Relaxed structures: Fm-3m BaTe(100) on P63/mmc CaIn2P2(0001)

3 cells of BaTe(100) on 5 of CaIn2P2(0001), with [001] along [1-100]; the film is strained by −0.4% and −4.2% in the plane and +0.7% along its normal. The learned potential PET-MAD placed the film on the substrate, for up to three pairs of terminations. DFT then relaxed up to 6 Å on each side of the interface, with the rest of the substrate held and the rest of the film rigid, and the same atoms of each slab alone.

The interface (18 Ba, 15 Ca, 30 In, 30 P and 18 Te atoms), relaxed in r2SCAN+rVV10:
111
Lattice="0 6.9899 0 -10.089 -3.4949 0 0 0 57.6" pbc="T T F"
In -8.072 -2.331 6.754
In -6.054 1.164 6.754
In -2.018 1.164 6.754
In -4.036 4.659 6.754
In 0 4.659 6.754
P -6.053 -1.163 8.01
P -8.07 2.332 8.01
P -4.035 2.332 8.01
P 0.001 2.332 8.01
P -2.017 5.827 8.01
Ca -10.087 -3.492 9.738
Ca -8.069 0.003 9.738
Ca -4.034 0.003 9.738
Ca -6.052 3.498 9.738
Ca -2.016 3.498 9.738
P -8.071 -2.33 11.556
P -6.053 1.165 11.556
P -2.018 1.165 11.556
P -4.036 4.66 11.556
P 0 4.66 11.556
In -6.053 -1.165 12.732
In -8.071 2.33 12.732
In -4.036 2.33 12.732
In 0 2.33 12.732
In -2.018 5.825 12.732
In -6.053 -1.165 15.512
In -8.071 2.33 15.512
In -4.036 2.33 15.512
In 0 2.33 15.512
In -2.018 5.825 15.512
P -8.071 -2.33 16.689
P -6.053 1.165 16.689
P -2.018 1.165 16.689
P -4.036 4.66 16.689
P 0 4.66 16.689
Ca -8.071 0 18.478
Ca -4.036 0 18.478
Ca 0 0 18.478
Ca -6.053 3.495 18.478
Ca -2.018 3.495 18.478
P -6.053 -1.165 20.267
P -8.071 2.33 20.267
P -4.036 2.33 20.267
P 0 2.33 20.267
P -2.018 5.825 20.267
In -8.071 -2.33 21.444
In -6.053 1.165 21.444
In -2.018 1.165 21.444
In -4.036 4.66 21.444
In 0 4.66 21.444
In -8.071 -2.33 24.223
In -6.053 1.165 24.223
In -2.018 1.165 24.223
In -4.036 4.66 24.223
In 0 4.66 24.223
P -6.053 -1.165 25.4
P -8.071 2.33 25.4
P -4.036 2.33 25.4
P 0 2.33 25.4
P -2.018 5.825 25.4
Ca -4.035 0.026 27.117
Ca -6.065 3.528 27.176
Ca -2.006 3.527 27.177
Ca -8.069 -0.039 27.252
Ca -0.002 6.951 27.252
P -6.022 1.192 28.821
P -2.05 1.192 28.825
P -4.036 4.713 28.766
P -8.014 -2.362 29.305
P -0.057 4.629 29.31
In -7.954 2.179 30.125
In -0.115 2.179 30.125
In -4.037 2.509 30.105
In -5.766 -0.999 30.303
In -2.306 5.989 30.303
Te -0.607 1.498 32.949
Te -7.457 1.501 32.95
Ba -7.318 -2.067 33.116
Ba -0.746 4.92 33.113
Ba -4.032 0.98 33.167
Te -4.031 4.473 33.452
Te -7.413 -1.988 36.646
Ba -7.387 1.5 36.64
Ba -0.676 1.499 36.64
Te -0.649 5 36.645
Te -4.031 1.338 36.7
Ba -4.031 4.851 36.751
Ba -7.394 -2.036 40.195
Te -7.394 1.459 40.195
Ba -4.031 1.459 40.195
Te -0.668 1.459 40.195
Te -4.031 4.954 40.195
Ba -0.668 4.954 40.195
Te -7.394 -2.036 43.731
Ba -7.394 1.459 43.731
Te -4.031 1.459 43.731
Ba -0.668 1.459 43.731
Ba -4.031 4.954 43.731
Te -0.668 4.954 43.731
Te -7.39 1.464 47.246
Te -0.664 1.464 47.246
Te -4.027 4.959 47.246
Ba -7.393 -2.032 47.269
Ba -4.029 1.463 47.269
Ba -0.667 4.958 47.269
Ba -7.391 1.463 50.688
Ba -0.665 1.463 50.688
Ba -4.028 4.958 50.688
Te -7.389 -2.03 50.774
Te -4.026 1.465 50.774
Te -0.663 4.96 50.774

The strained slab of Fm-3m BaTe(100) alone (18 Ba and 18 Te atoms), relaxed in r2SCAN+rVV10:
36
Lattice="0 6.9899 0 -10.089 -3.4949 0 0 0 30.72" pbc="T T F"
Te -0.662 1.484 6.549
Te -4.026 4.975 6.548
Ba -7.391 -2.016 6.638
Te -7.388 1.481 6.551
Ba -4.028 1.477 6.635
Ba -0.665 4.977 6.634
Te -7.391 -2.016 10.081
Ba -7.393 1.478 10.054
Te -4.028 1.474 10.079
Ba -0.668 1.479 10.053
Ba -4.029 4.966 10.051
Te -0.665 4.976 10.078
Ba -7.393 -2.021 13.593
Te -7.393 1.474 13.593
Ba -4.03 1.474 13.593
Te -0.667 1.474 13.593
Te -4.03 4.969 13.593
Ba -0.667 4.969 13.593
Te -7.393 -2.021 17.129
Ba -7.393 1.474 17.129
Te -4.03 1.474 17.129
Ba -0.667 1.474 17.129
Ba -4.03 4.969 17.129
Te -0.667 4.969 17.129
Te -7.389 1.479 20.644
Te -0.663 1.479 20.644
Te -4.026 4.974 20.644
Ba -7.392 -2.017 20.667
Ba -4.029 1.478 20.667
Ba -0.666 4.973 20.667
Ba -7.391 1.478 24.085
Ba -0.665 1.478 24.085
Ba -4.028 4.973 24.085
Te -7.388 -2.015 24.172
Te -4.025 1.48 24.172
Te -0.662 4.975 24.172
